Relaxed structures from a DFT study of Ruddlesden-Popper Sr2TiO4; (001) film at +2% biaxial strain

They can include metastable forms, forms that only their symmetry keeps from distorting, and reference structures, such as a clean host or a free molecule. Many lattices were held, and may come from another functional. Learned potentials proposed many of the starting structures, and made any amorphous part.

A crystal, started in the Ruddlesden–Popper n = 1 structure (Sr2TiO4), relaxed in r2SCAN+rVV10 while clamped as a (001) film:
{"group": "I4/mmm", "cell": {"a": 3.953, "c": 12.396}, "sites": [["O", "4c", 0, 0.5, 0], ["O", "4e", 0, 0, 0.1583], ["Sr", "4e", 0, 0, 0.3559], ["Ti", "2a", 0, 0, 0]]}

A crystal, started in the Ruddlesden–Popper n = 1 structure (Sr2TiO4), relaxed in LDA while clamped as a (001) film:
{"group": "I4/mmm", "cell": {"a": 3.911, "c": 12.221}, "sites": [["O", "4c", 0, 0.5, 0], ["O", "4e", 0, 0, 0.1591], ["Sr", "4e", 0, 0, 0.3562], ["Ti", "2a", 0, 0, 0]]}
